Relaxed structures from a DFT study of Cl on Si's site in Si (Fd-3m)

They can include metastable forms and reference structures, such as a clean host or a free molecule. Learned potentials proposed many of the starting structures, and made any amorphous part.

A periodic cell (ClSi511, net moment 1 μB), relaxed in r2SCAN:
512
Lattice="21.777 0 0 0 0 21.777 0 -21.777 0" pbc="T T T"
Si 2.72 -19.053 0.002
Si 8.166 -19.054 0
Si 13.609 -19.053 0.001
Si 19.051 -19.052 0.005
Si 5.444 -16.332 0.001
Si 10.887 -16.332 -0.001
Si 16.331 -16.331 0.001
Si 21.774 -16.329 0.005
Si 2.721 -13.602 0.009
Si 8.166 -13.611 -0.001
Si 13.61 -13.61 0
Si 19.053 -13.609 0.001
Si -0.002 -10.886 0.002
Si 5.444 -10.889 -0.001
Si 10.888 -10.889 -0.001
Si 16.332 -10.888 0.001
Si 2.722 -8.173 0.006
Si 8.166 -8.167 -0.001
Si 13.611 -8.166 0
Si 19.054 -8.165 0
Si -0.001 -5.444 0.001
Si 5.445 -5.445 0.001
Si 10.888 -5.445 -0.001
Si 16.333 -5.444 -0.001
Si 2.722 -2.723 0.001
Si 8.167 -2.723 0.001
Si 13.611 -2.723 -0.001
Si 19.054 -2.722 0.001
Si 5.444 0 0.001
Si 10.894 0 0.005
Si 16.323 0.001 0.009
Si 21.775 0.002 0.002
Si 1.36 -20.415 1.362
Si 6.805 -20.416 1.361
Si 12.251 -20.415 1.364
Si 17.69 -20.415 1.364
Si 4.082 -17.693 1.362
Si 9.526 -17.693 1.361
Si 14.97 -17.693 1.362
Si 20.413 -17.691 1.365
Si 1.36 -14.969 1.364
Si 6.805 -14.972 1.361
Si 12.249 -14.972 1.361
Si 17.692 -14.971 1.362
Si 9.527 -12.251 1.36
Si 4.083 -12.245 1.366
Si 14.971 -12.249 1.361
Si 20.415 -12.249 1.362
Si 1.36 -9.529 1.365
Si 6.806 -9.529 1.359
Si 12.25 -9.528 1.36
Si 17.694 -9.527 1.361
Si 4.083 -6.807 1.361
Si 9.528 -6.807 1.359
Si 14.972 -6.806 1.36
Si 20.415 -6.805 1.362
Si 1.36 -4.084 1.361
Si 6.806 -4.085 1.362
Si 12.25 -4.085 1.359
Si 17.694 -4.084 1.361
Si 4.083 -1.361 1.361
Si 9.529 -1.362 1.361
Si 14.967 -1.362 1.365
Si 20.414 -1.361 1.362
Si -0.001 -19.054 2.723
Si 5.444 -19.054 2.721
Si 10.888 -19.053 2.721
Si 16.331 -19.053 2.724
Si 2.721 -16.332 2.723
Si 8.167 -16.331 2.721
Si 13.61 -16.332 2.722
Si 19.053 -16.33 2.724
Si -0.001 -13.609 2.724
Si 5.444 -13.611 2.721
Si 10.888 -13.611 2.722
Si 16.332 -13.61 2.723
Si 2.721 -10.887 2.723
Si 8.167 -10.89 2.721
Si 13.611 -10.889 2.722
Si 19.054 -10.888 2.723
Si -0.001 -8.166 2.722
Si 5.445 -8.169 2.72
Si 10.889 -8.167 2.72
Si 16.333 -8.166 2.722
Si 2.722 -5.446 2.721
Si 8.168 -5.447 2.72
Si 13.612 -5.445 2.721
Si 19.054 -5.445 2.722
Si -0.001 -2.722 2.722
Si 5.445 -2.723 2.721
Si 10.891 -2.723 2.719
Si 16.333 -2.722 2.721
Si 2.722 0 2.722
Si 8.168 0 2.72
Si 13.61 0.001 2.722
Si 19.054 0.001 2.723
Si 4.083 -20.416 4.082
Si 9.528 -20.416 4.082
Si 14.968 -20.415 4.081
Si 20.415 -20.416 4.084
Si 1.36 -17.693 4.084
Si 6.806 -17.692 4.081
Si 12.249 -17.693 4.083
Si 17.693 -17.692 4.084
Si 4.083 -14.971 4.083
Si 9.527 -14.972 4.083
Si 14.971 -14.972 4.084
Si 20.414 -14.971 4.084
Si 6.806 -12.251 4.082
Si 12.25 -12.25 4.082
Si 1.36 -12.246 4.081
Si 17.694 -12.25 4.084
Si 4.084 -9.53 4.081
Si 9.529 -9.53 4.081
Si 14.972 -9.528 4.082
Si 20.415 -9.527 4.084
Si 1.361 -6.806 4.083
Si 6.808 -6.81 4.079
Si 12.251 -6.807 4.081
Si 17.694 -6.806 4.083
Si 4.084 -4.085 4.081
Si 9.531 -4.086 4.079
Si 14.974 -4.085 4.082
Si 20.415 -4.084 4.082
Si 1.361 -1.361 4.082
Si 6.807 -1.362 4.081
Si 12.254 -1.363 4.078
Si 17.693 -1.361 4.083
Si 2.723 -19.054 5.443
Si 8.167 -19.053 5.442
Si 13.611 -19.053 5.444
Si 19.054 -19.054 5.444
Si -0.001 -16.332 5.444
Si 5.445 -16.333 5.443
Si 10.888 -16.332 5.444
Si 16.333 -16.332 5.445
Si 2.722 -13.604 5.438
Si 8.167 -13.611 5.444
Si 13.611 -13.611 5.444
Si 19.054 -13.61 5.446
Si -0.001 -10.888 5.445
Si 5.445 -10.89 5.442
Si 10.889 -10.89 5.443
Si 16.333 -10.888 5.444
Si 2.721 -8.172 5.438
Si 8.168 -8.169 5.441
Si 13.612 -8.167 5.443
Si 19.055 -8.166 5.445
Si -0.001 -5.444 5.443
Si 5.446 -5.45 5.437
Si 10.891 -5.446 5.441
Si 16.334 -5.445 5.444
Si 2.722 -2.724 5.441
Si 8.172 -2.724 5.437
Si 13.613 -2.723 5.441
Si 19.055 -2.723 5.444
Si -0.001 -0.001 5.443
Si 5.447 0 5.441
Si 10.898 0.001 5.434
Si 16.327 0 5.438
Si 1.36 -20.415 6.803
Si 6.807 -20.415 6.802
Si 12.251 -20.416 6.804
Si 17.683 -20.414 6.796
Si 4.082 -17.692 6.804
Si 9.527 -17.693 6.805
Si 14.972 -17.692 6.806
Si 20.417 -17.695 6.807
Si 1.359 -14.961 6.795
Si 6.805 -14.972 6.805
Si 12.249 -14.972 6.805
Si 17.695 -14.972 6.807
Si 9.528 -12.251 6.804
Si 14.972 -12.25 6.805
Si 4.083 -12.249 6.804
Si 20.415 -12.249 6.806
Si 1.361 -9.528 6.805
Si 6.808 -9.531 6.801
Si 12.251 -9.529 6.804
Si 17.694 -9.527 6.805
Si 4.086 -6.817 6.793
Si 9.531 -6.809 6.801
Si 14.973 -6.807 6.804
Si 20.416 -6.805 6.806
Si 1.361 -4.084 6.803
Si 6.812 -4.091 6.794
Si 12.254 -4.086 6.801
Si 17.694 -4.083 6.806
Si 4.086 -1.364 6.799
Si 9.545 -1.365 6.787
Si 14.972 -1.362 6.803
Si 20.413 -1.36 6.804
Si 8.194 -21.775 8.138
Si 2.722 -5.462 8.148
Si 5.453 -2.73 8.15
Si 0.002 -19.057 8.169
Si 5.443 -19.055 8.166
Si 10.891 -19.053 8.165
Si 16.332 -19.053 8.166
Si 2.721 -16.316 8.15
Si 8.166 -16.333 8.167
Si 13.611 -16.331 8.165
Si 19.056 -16.334 8.168
Si -0.001 -13.61 8.166
Si 5.445 -13.609 8.166
Si 10.888 -13.611 8.165
Si 16.334 -13.611 8.166
Si 2.722 -10.889 8.165
Si 8.168 -10.89 8.164
Si 13.612 -10.89 8.166
Si 19.054 -10.888 8.166
Si -0.001 -8.167 8.166
Si 5.446 -8.172 8.161
Si 10.891 -8.169 8.164
Si 16.334 -8.167 8.166
Si 8.171 -5.448 8.162
Si 13.613 -5.446 8.164
Si 19.055 -5.443 8.167
Si -0.001 -2.721 8.166
Si 10.896 -2.724 8.16
Si 16.332 -2.723 8.165
Si 2.724 -0.003 8.158
Si 13.612 0 8.164
Si 19.039 0.001 8.151
Si 4.082 -20.424 9.523
Si 9.531 -20.415 9.525
Si 14.972 -20.415 9.527
Si 20.401 -20.421 9.512
Si 1.366 -17.677 9.511
Si 6.803 -17.694 9.529
Si 12.251 -17.692 9.526
Si 17.695 -17.695 9.53
Si 4.083 -14.969 9.525
Si 9.527 -14.972 9.527
Si 14.972 -14.972 9.527
Si 20.417 -14.973 9.53
Si 12.25 -12.251 9.526
Si 1.36 -12.249 9.527
Si 6.806 -12.249 9.526
Si 17.694 -12.249 9.527
Si 4.084 -9.529 9.525
Si 9.531 -9.531 9.524
Si 14.974 -9.529 9.526
Si 20.415 -9.528 9.527
Si 1.361 -6.806 9.527
Si 6.812 -6.815 9.52
Si 12.254 -6.81 9.524
Si 17.694 -6.805 9.527
Si 4.097 -4.113 9.496
Si 9.54 -4.092 9.519
Si 14.971 -4.085 9.526
Si 20.416 -4.081 9.53
Si 1.366 -1.359 9.523
Si 6.853 -1.378 9.481
Si 12.253 -1.362 9.525
Si 17.691 -1.36 9.525
Si 2.718 -2.77 10.841
Si 5.511 -0.004 10.82
Si 8.167 -19.055 10.888
Si 13.611 -19.054 10.888
Si 19.059 -19.055 10.892
Si 2.729 -19.03 10.865
Si 0.001 -16.335 10.891
Si 5.444 -16.33 10.888
Si 10.89 -16.332 10.887
Si 16.332 -16.332 10.888
Si 2.722 -13.61 10.888
Si 8.167 -13.609 10.887
Si 13.611 -13.611 10.888
Si 19.054 -13.61 10.889
Si -0.001 -10.889 10.888
Si 5.445 -10.889 10.887
Si 10.891 -10.891 10.887
Si 16.333 -10.889 10.888
Si 2.722 -8.169 10.886
Si 8.171 -8.173 10.886
Si 13.613 -8.169 10.887
Si 19.055 -8.167 10.888
Si 5.452 -5.458 10.881
Si 10.896 -5.45 10.886
Si 0 -5.444 10.889
Si 16.331 -5.445 10.888
Si 8.185 -2.731 10.879
Si 13.612 -2.723 10.888
Si 19.051 -2.722 10.889
Si 10.892 0 10.886
Si 16.332 0.001 10.888
Si 21.75 -0.012 10.87
Si 1.158 -20.217 12.082
Si 4.277 -1.541 12.063
Si 6.811 -20.425 12.248
Si 12.251 -20.416 12.249
Si 17.69 -20.413 12.249
Si 9.529 -17.692 12.249
Si 14.971 -17.692 12.25
Si 1.358 -14.968 12.249
Si 6.807 -14.969 12.249
Si 12.249 -14.971 12.249
Si 17.678 -14.956 12.249
Si 4.083 -12.249 12.249
Si 9.528 -12.25 12.249
Si 14.967 -12.245 12.249
Si 20.415 -12.249 12.25
Si 1.361 -9.528 12.249
Si 6.807 -9.529 12.248
Si 12.253 -9.531 12.248
Si 17.693 -9.528 12.25
Si 4.086 -6.811 12.247
Si 9.542 -6.82 12.246
Si 14.971 -6.807 12.249
Si 6.846 -4.122 12.234
Si 12.252 -4.086 12.248
Si 9.535 -1.365 12.246
Si 14.972 -1.361 12.249
Si 4.079 -17.688 12.25
Si 20.392 -17.668 12.258
Si 20.413 -6.806 12.25
Si 1.365 -4.087 12.254
Si 17.691 -4.086 12.25
Si 20.406 -1.359 12.254
Cl 3.129 -0.219 13.306
Si 10.89 -19.054 13.609
Si 16.331 -19.052 13.612
Si 5.468 -19.028 13.596
Si 21.734 -19.016 13.637
Si 2.72 -16.327 13.612
Si 8.182 -16.317 13.61
Si 13.61 -16.331 13.611
Si 19.032 -16.308 13.612
Si -0.002 -13.609 13.612
Si 5.444 -13.61 13.61
Si 10.894 -13.605 13.61
Si 16.323 -13.601 13.612
Si 2.722 -10.889 13.611
Si 8.167 -10.89 13.61
Si 13.609 -10.888 13.611
Si 19.054 -10.888 13.611
Si -0.001 -8.167 13.61
Si 5.446 -8.169 13.61
Si 10.896 -8.174 13.611
Si 16.327 -8.172 13.611
Si 2.724 -5.453 13.608
Si 8.19 -5.467 13.611
Si 19.039 -5.459 13.612
Si 13.612 -5.446 13.611
Si 5.501 -2.782 13.611
Si 10.892 -2.725 13.61
Si 16.332 -2.723 13.611
Si 21.754 -2.738 13.603
Si 8.176 -0.003 13.607
Si 13.611 0 13.611
Si 19.046 0.002 13.612
Si 9.53 -20.416 14.972
Si 14.971 -20.415 14.972
Si 20.398 -20.413 14.977
Si 1.352 -17.676 14.976
Si 6.822 -17.678 14.967
Si 12.249 -17.693 14.972
Si 17.687 -17.687 14.973
Si 4.082 -14.969 14.973
Si 9.537 -14.962 14.973
Si 14.968 -14.969 14.972
Si 20.408 -14.964 14.974
Si 1.36 -12.248 14.973
Si 6.805 -12.25 14.972
Si 12.251 -12.246 14.972
Si 17.69 -12.246 14.973
Si 4.083 -9.528 14.972
Si 9.528 -9.528 14.972
Si 14.968 -9.529 14.972
Si 20.415 -9.527 14.972
Si 1.36 -6.808 14.973
Si 6.806 -6.807 14.972
Si 12.25 -6.806 14.972
Si 17.683 -6.815 14.973
Si 4.079 -4.088 14.966
Si 9.531 -4.085 14.972
Si 14.971 -4.084 14.972
Si 20.402 -4.098 14.966
Si 6.812 -1.363 14.964
Si 12.251 -1.362 14.972
Si 17.69 -1.362 14.975
Si 4.269 -20.202 15.19
Si 1.175 -1.515 15.159
Si 8.164 -19.057 16.33
Si 13.61 -19.054 16.333
Si 19.045 -19.049 16.339
Si 5.44 -16.335 16.33
Si 10.888 -16.332 16.333
Si 16.328 -16.329 16.335
Si 21.769 -16.322 16.339
Si 2.72 -13.609 16.334
Si 8.166 -13.61 16.333
Si 13.608 -13.609 16.334
Si 19.051 -13.605 16.336
Si -0.001 -10.887 16.334
Si 5.444 -10.889 16.333
Si 10.888 -10.889 16.333
Si 16.331 -10.886 16.334
Si 2.722 -8.167 16.333
Si 8.166 -8.167 16.334
Si 13.61 -8.166 16.334
Si 19.054 -8.166 16.333
Si 0.002 -5.441 16.331
Si 5.443 -5.444 16.333
Si 10.89 -5.445 16.334
Si 16.332 -5.444 16.334
Si 8.168 -2.723 16.333
Si 13.611 -2.723 16.333
Si 19.058 -2.719 16.332
Si 10.89 -0.001 16.333
Si 16.331 0.001 16.335
Si 21.736 -21.755 16.371
Si 2.689 -19.017 16.373
Si 2.728 -2.743 16.357
Si 5.467 -0.017 16.361
Si 1.351 -20.414 17.712
Si 6.821 -20.421 17.709
Si 12.249 -20.416 17.694
Si 17.687 -20.414 17.701
Si 4.075 -17.672 17.715
Si 9.525 -17.696 17.692
Si 14.968 -17.692 17.696
Si 20.412 -17.691 17.697
Si 1.358 -14.965 17.7
Si 6.802 -14.973 17.692
Si 12.248 -14.971 17.695
Si 17.691 -14.97 17.695
Si 4.082 -12.249 17.695
Si 9.526 -12.25 17.695
Si 14.97 -12.249 17.695
Si 20.413 -12.246 17.696
Si 1.36 -9.527 17.695
Si 6.806 -9.529 17.695
Si 12.249 -9.527 17.694
Si 17.693 -9.526 17.695
Si 4.082 -6.807 17.696
Si 9.527 -6.805 17.694
Si 14.971 -6.805 17.695
Si 20.417 -6.804 17.692
Si 1.366 -4.1 17.71
Si 6.803 -4.082 17.693
Si 12.251 -4.084 17.695
Si 17.695 -4.081 17.692
Si 4.078 -1.363 17.703
Si 9.529 -1.361 17.696
Si 14.97 -1.361 17.695
Si 20.391 -1.353 17.72
Si 5.44 -19.057 19.052
Si 10.888 -19.054 19.055
Si 16.327 -19.052 19.058
Si 21.77 -19.049 19.066
Si 2.719 -16.311 19.076
Si 8.164 -16.334 19.053
Si 13.608 -16.331 19.057
Si 19.052 -16.33 19.057
Si 5.444 -13.61 19.055
Si 10.887 -13.611 19.055
Si 16.331 -13.609 19.056
Si 21.774 -13.606 19.058
Si 2.721 -10.888 19.056
Si 8.167 -10.889 19.055
Si 13.61 -10.888 19.055
Si 19.053 -10.886 19.057
Si -0.001 -8.166 19.055
Si 5.445 -8.167 19.055
Si 10.888 -8.166 19.055
Si 16.333 -8.165 19.055
Si 2.721 -5.46 19.072
Si 8.166 -5.444 19.054
Si 13.611 -5.445 19.056
Si 19.056 -5.442 19.053
Si 0.001 -2.719 19.053
Si 5.444 -2.723 19.059
Si 10.889 -2.723 19.055
Si 16.332 -2.722 19.056
Si 2.72 0.002 19.062
Si 8.182 0 19.07
Si 13.61 0 19.056
Si 19.032 0.002 19.078
Si 4.083 -20.414 20.419
Si 9.536 -20.414 20.426
Si 14.968 -20.415 20.419
Si 20.408 -20.414 20.423
Si 1.359 -17.687 20.423
Si 6.802 -17.695 20.414
Si 12.248 -17.693 20.416
Si 17.691 -17.692 20.418
Si 4.083 -14.958 20.43
Si 9.525 -14.973 20.415
Si 14.97 -14.971 20.417
Si 20.414 -14.97 20.418
Si 1.36 -12.247 20.419
Si 6.805 -12.25 20.415
Si 12.249 -12.25 20.416
Si 17.692 -12.249 20.417
Si 4.083 -9.528 20.417
Si 9.527 -9.528 20.416
Si 14.971 -9.527 20.416
Si 20.414 -9.526 20.417
Si 1.359 -6.816 20.427
Si 6.805 -6.806 20.415
Si 12.249 -6.806 20.416
Si 17.694 -6.804 20.415
Si 4.082 -4.087 20.419
Si 9.527 -4.084 20.415
Si 14.971 -4.084 20.416
Si 20.417 -4.081 20.415
Si 1.358 -1.362 20.42
Si 6.807 -1.361 20.419
Si 12.249 -1.361 20.416
Si 17.678 -1.362 20.431
